Relaxed structures: Im-3m Li(110) on P21/m Ir4Si5(10-1)

11 cells of Li(110) on 2 of Ir4Si5(10-1), with [3-3-1] along [010]; the film is strained by +2.9% and −4.9% in the plane and −0.3% along its normal. The learned potential PET-MAD placed the film on the substrate, for up to three pairs of terminations. DFT then relaxed up to 6 Å on each side of the interface, with the rest of the substrate held and the rest of the film rigid, and the same atoms of each slab alone.

The interface (Ir48Li55Si60), relaxed in r2SCAN+rVV10:
163
Lattice="7.2229 0 0 0 12.7157 0 0 0 40.32" pbc="T T F"
Si 0.9 3.383 6.979
Si 4.511 3.383 6.979
Ir 2.706 5.223 7.068
Ir 6.318 5.223 7.068
Si 2.706 7.71 7.353
Si 6.317 7.71 7.353
Si 0.902 6.149 8.131
Si 4.514 6.149 8.131
Ir 2.704 2.614 8.219
Ir 6.315 2.614 8.219
Si 0.899 10.785 8.595
Si 4.511 10.785 8.595
Ir 2.706 12.498 8.56
Ir 6.317 12.498 8.56
Ir 0.897 8.433 8.816
Ir 4.509 8.433 8.816
Si 0.9 1.179 9.286
Si 4.512 1.179 9.286
Si 2.708 4.659 9.497
Si 6.319 4.659 9.497
Si 2.706 7.773 10.433
Si 6.318 7.773 10.433
Ir 0.902 6.031 10.456
Ir 4.513 6.031 10.456
Ir 2.706 10.214 10.479
Ir 6.318 10.214 10.479
Ir 0.9 3.23 10.552
Ir 4.511 3.23 10.552
Si 2.705 12.581 10.828
Si 6.317 12.581 10.828
Ir 0.898 0.773 11.918
Ir 4.51 0.773 11.918
Si 0.9 11.039 11.891
Si 4.512 11.039 11.891
Si 2.707 2.756 12.08
Si 6.319 2.756 12.08
Si 0.903 4.769 12.473
Si 4.514 4.769 12.473
Ir 2.709 6.8 12.633
Ir 6.32 6.8 12.633
Si 2.709 9.253 12.685
Si 6.32 9.253 12.685
Si 0.903 7.708 13.72
Si 4.514 7.708 13.72
Ir 2.709 4.29 13.968
Ir 6.32 4.29 13.968
Si 0.903 12.488 14.148
Si 4.514 12.488 14.148
Ir 2.709 1.456 14.153
Ir 6.32 1.456 14.153
Ir 0.903 10.071 14.157
Ir 4.514 10.071 14.157
Si 0.903 2.87 15.067
Si 4.514 2.87 15.067
Si 2.709 6.386 15.133
Si 6.32 6.386 15.133
Ir 0.903 7.801 16.046
Ir 4.514 7.801 16.046
Ir 2.709 11.901 16.042
Ir 6.32 11.901 16.042
Si 2.709 9.484 16.051
Si 6.32 9.484 16.051
Ir 0.903 4.966 16.231
Ir 4.514 4.966 16.231
Si 2.709 1.548 16.479
Si 6.32 1.548 16.479
Si 0.903 0.003 17.515
Si 4.514 0.003 17.515
Ir 0.903 2.457 17.567
Ir 4.514 2.457 17.567
Si 2.709 4.487 17.727
Si 6.32 4.487 17.727
Si 0.925 6.503 18.125
Si 4.49 6.503 18.134
Ir 2.704 8.525 18.22
Ir 6.326 8.509 18.322
Si 2.707 10.947 18.291
Si 6.33 10.898 18.263
Si 0.963 9.357 19.399
Si 4.457 9.356 19.378
Ir 6.327 6.016 19.617
Ir 2.695 6.055 19.691
Ir 0.843 11.785 19.744
Ir 4.587 11.767 19.729
Si 0.915 1.505 19.783
Si 4.516 1.513 19.751
Ir 6.323 3.184 19.761
Ir 2.722 3.268 19.831
Si 0.873 4.629 20.709
Si 4.556 4.657 20.689
Si 6.315 8.158 20.818
Si 2.703 7.798 21.281
Si 2.734 11.24 21.282
Ir 6.213 0.79 21.509
Ir 2.793 0.92 21.51
Si 6.295 10.995 21.615
Ir 1.057 9.591 21.707
Ir 4.357 9.551 21.694
Ir 0.682 6.688 21.986
Ir 4.723 6.654 22.009
Si 6.26 3.132 22.05
Si 2.79 3.298 22.181
Li 0.996 12.02 22.648
Si 0.898 1.665 22.815
Li 4.399 11.965 22.897
Si 4.508 1.655 23.242
Ir 0.806 4.133 23.172
Si 2.728 5.946 23.311
Li 6.31 8.871 23.296
Ir 4.675 4.136 23.366
Si 6.336 6.098 23.76
Li 2.705 10.268 23.842
Li 1.324 8.007 24.011
Li 6.431 12.522 24.027
Li 4.116 8.024 24.064
Li 2.386 0.559 24.421
Li 6.66 2.388 24.643
Li 2.61 3.553 24.733
Li 1.409 5.87 25.523
Li 4.127 5.813 25.562
Li 0.405 10.163 25.668
Li 6.51 4.595 25.839
Li 4.517 0.441 25.928
Li 4.557 2.878 25.964
Li 4.845 10.321 26.071
Li 6.31 7.516 26.243
Li 2.689 8.352 26.529
Li 7.115 0.191 26.594
Li 1.367 2.44 26.594
Li 2.384 11.681 26.658
Li 1.965 0.764 28.711
Li 6.561 1.92 28.711
Li 3.935 3.076 28.711
Li 1.308 4.232 28.711
Li 5.905 5.388 28.711
Li 3.278 6.544 28.711
Li 0.652 7.7 28.711
Li 5.248 8.856 28.711
Li 2.622 10.012 28.711
Li 7.218 11.168 28.711
Li 4.592 12.324 28.711
Li 6.887 0.188 31.117
Li 4.26 1.344 31.117
Li 1.634 2.5 31.117
Li 6.23 3.656 31.117
Li 3.604 4.812 31.117
Li 0.977 5.968 31.117
Li 5.574 7.124 31.117
Li 2.947 8.28 31.117
Li 0.321 9.435 31.117
Li 4.917 10.591 31.117
Li 2.291 11.747 31.117
Li 1.955 0.766 33.466
Li 6.552 1.922 33.466
Li 3.925 3.078 33.466
Li 1.299 4.234 33.466
Li 5.895 5.39 33.466
Li 3.269 6.546 33.466
Li 0.642 7.702 33.466
Li 5.239 8.858 33.466
Li 2.612 10.014 33.466
Li 7.208 11.17 33.466
Li 4.582 12.326 33.466

The strained slab of Im-3m Li(110) alone (Li55), relaxed in r2SCAN+rVV10:
55
Lattice="7.2229 0 0 0 12.7157 0 0 0 23.04" pbc="T T F"
Li 2.07 0.815 6.768
Li 6.666 1.971 6.768
Li 4.039 3.127 6.768
Li 1.413 4.283 6.768
Li 6.009 5.439 6.768
Li 3.383 6.595 6.768
Li 0.756 7.75 6.768
Li 5.353 8.906 6.768
Li 2.726 10.062 6.768
Li 0.1 11.218 6.768
Li 4.696 12.374 6.768
Li 7.001 0.236 9.115
Li 4.375 1.392 9.115
Li 1.748 2.547 9.115
Li 6.345 3.704 9.115
Li 3.718 4.859 9.115
Li 1.091 6.016 9.115
Li 5.688 7.171 9.115
Li 3.061 8.327 9.115
Li 0.435 9.483 9.115
Li 5.031 10.639 9.115
Li 2.405 11.795 9.115
Li 2.08 0.812 11.517
Li 6.677 1.968 11.517
Li 4.05 3.124 11.517
Li 1.424 4.28 11.517
Li 6.02 5.436 11.517
Li 3.393 6.591 11.517
Li 0.767 7.747 11.517
Li 5.363 8.903 11.517
Li 2.737 10.059 11.517
Li 0.11 11.215 11.517
Li 4.707 12.371 11.517
Li 7.002 0.235 13.923
Li 4.376 1.391 13.923
Li 1.749 2.547 13.923
Li 6.346 3.703 13.923
Li 3.719 4.859 13.923
Li 1.093 6.015 13.923
Li 5.689 7.171 13.923
Li 3.062 8.327 13.923
Li 0.436 9.483 13.923
Li 5.032 10.639 13.923
Li 2.406 11.795 13.923
Li 2.071 0.814 16.272
Li 6.667 1.97 16.272
Li 4.04 3.126 16.272
Li 1.414 4.282 16.272
Li 6.01 5.438 16.272
Li 3.384 6.593 16.272
Li 0.757 7.75 16.272
Li 5.354 8.905 16.272
Li 2.727 10.061 16.272
Li 0.101 11.217 16.272
Li 4.697 12.373 16.272

The interface (Ir48Li55Si60), relaxed in r2SCAN+rVV10:
163
Lattice="7.2229 0 0 0 12.7157 0 0 0 40.32" pbc="T T F"
Si 2.705 3.063 6.596
Si 6.317 3.063 6.596
Ir 0.9 4.436 7.232
Ir 4.511 4.436 7.232
Si 2.71 6.156 7.227
Si 6.321 6.156 7.227
Ir 0.899 1.591 7.36
Ir 4.51 1.591 7.36
Ir 2.707 8.57 7.476
Ir 6.318 8.57 7.476
Si 2.704 10.942 7.517
Si 6.316 10.942 7.517
Si 0.901 9.412 8.705
Si 4.513 9.412 8.705
Ir 0.898 11.854 8.677
Ir 4.51 11.854 8.677
Si 2.706 0.957 8.802
Si 6.317 0.957 8.802
Si 0.903 3.072 9.201
Si 4.515 3.072 9.201
Ir 2.707 5.059 9.418
Ir 6.318 5.059 9.418
Si 2.709 7.553 9.553
Si 6.32 7.553 9.553
Si 0.902 5.992 10.494
Si 4.514 5.992 10.494
Ir 2.707 2.541 10.68
Ir 6.319 2.541 10.68
Si 0.905 10.777 10.881
Si 4.516 10.777 10.881
Ir 2.707 12.444 10.911
Ir 6.319 12.444 10.911
Ir 0.901 8.365 10.997
Ir 4.513 8.365 10.997
Si 0.903 1.141 11.829
Si 4.514 1.141 11.829
Si 2.709 4.656 11.895
Si 6.32 4.656 11.895
Ir 0.903 6.071 12.809
Ir 4.514 6.071 12.809
Si 2.709 7.755 12.813
Si 6.32 7.755 12.813
Ir 2.709 10.171 12.805
Ir 6.32 10.171 12.805
Ir 0.903 3.236 12.994
Ir 4.514 3.236 12.994
Si 2.709 12.534 13.242
Si 6.32 12.534 13.242
Ir 0.903 0.727 14.329
Ir 4.514 0.727 14.329
Si 0.903 10.989 14.277
Si 4.514 10.989 14.277
Si 2.709 2.757 14.489
Si 6.32 2.757 14.489
Si 0.903 4.769 14.869
Si 4.514 4.769 14.869
Ir 2.709 6.8 15.029
Ir 6.32 6.8 15.029
Si 2.709 9.253 15.081
Si 6.32 9.253 15.081
Si 0.903 7.708 16.116
Si 4.514 7.708 16.116
Ir 2.709 4.29 16.364
Ir 6.32 4.29 16.364
Ir 2.709 1.456 16.549
Ir 6.32 1.456 16.549
Si 0.903 12.488 16.545
Si 4.514 12.488 16.545
Ir 0.903 10.071 16.553
Ir 4.514 10.071 16.553
Si 0.902 2.89 17.396
Si 4.515 2.888 17.439
Si 2.713 6.377 17.527
Si 6.309 6.384 17.548
Ir 6.329 11.852 18.327
Si 6.305 9.398 18.429
Ir 2.691 11.881 18.424
Ir 0.931 7.831 18.455
Ir 4.476 7.797 18.483
Ir 0.897 4.966 18.646
Si 2.717 9.485 18.587
Ir 4.516 4.978 18.698
Si 6.326 1.532 18.841
Si 2.698 1.54 18.86
Si 0.87 12.7 19.819
Si 4.539 12.657 19.796
Ir 4.518 2.442 19.918
Ir 0.895 2.483 19.954
Si 2.713 4.374 20.129
Si 6.312 4.388 20.138
Si 0.917 6.579 20.433
Si 6.313 10.805 20.519
Si 4.501 6.514 20.618
Ir 6.316 8.377 20.726
Ir 2.683 8.496 20.837
Si 2.68 11.031 20.834
Si 4.548 9.419 21.738
Si 0.836 9.452 21.805
Si 4.549 1.334 22.02
Ir 2.528 5.881 21.985
Ir 6.497 5.885 21.979
Ir 4.721 11.711 22.001
Ir 0.649 11.774 21.974
Si 0.837 1.527 22.088
Ir 2.878 3.056 22.245
Ir 6.135 3.097 22.281
Si 0.909 4.24 22.77
Si 4.504 4.839 22.809
Li 2.672 0.296 23.179
Li 4.452 7.333 23.39
Li 2.731 10.003 23.401
Li 0.979 7.406 23.477
Li 6.301 0.572 23.604
Li 6.229 9.882 23.582
Li 4.461 2.566 24.345
Li 1.11 2.348 24.518
Li 2.666 4.784 24.543
Li 6.388 4.798 24.509
Li 0.733 11.561 24.627
Li 4.38 11.746 24.915
Li 6.931 7.597 26.517
Li 4.381 8.818 26.499
Li 6.111 1.569 26.747
Li 1.87 0.337 26.845
Li 2.36 6.586 26.764
Li 1.74 9.823 26.774
Li 4.941 5.272 26.875
Li 3.248 2.888 26.961
Li 0.59 4.127 26.965
Li 6.311 11.113 26.999
Li 6.14 0.036 29.301
Li 3.514 1.192 29.301
Li 0.887 2.348 29.301
Li 5.484 3.504 29.301
Li 2.857 4.66 29.301
Li 0.231 5.816 29.301
Li 4.827 6.972 29.301
Li 2.2 8.128 29.301
Li 6.797 9.284 29.301
Li 4.17 10.44 29.301
Li 1.544 11.596 29.301
Li 1.213 0.616 31.708
Li 5.809 1.772 31.708
Li 3.183 2.928 31.708
Li 0.556 4.083 31.708
Li 5.152 5.239 31.708
Li 2.526 6.395 31.708
Li 7.122 7.551 31.708
Li 4.496 8.707 31.708
Li 1.869 9.863 31.708
Li 6.466 11.019 31.708
Li 3.839 12.175 31.708
Li 6.131 0.038 34.057
Li 3.504 1.194 34.057
Li 0.878 2.35 34.057
Li 5.474 3.506 34.057
Li 2.848 4.662 34.057
Li 0.221 5.818 34.057
Li 4.817 6.974 34.057
Li 2.191 8.13 34.057
Li 6.787 9.286 34.057
Li 4.161 10.442 34.057
Li 1.534 11.598 34.057
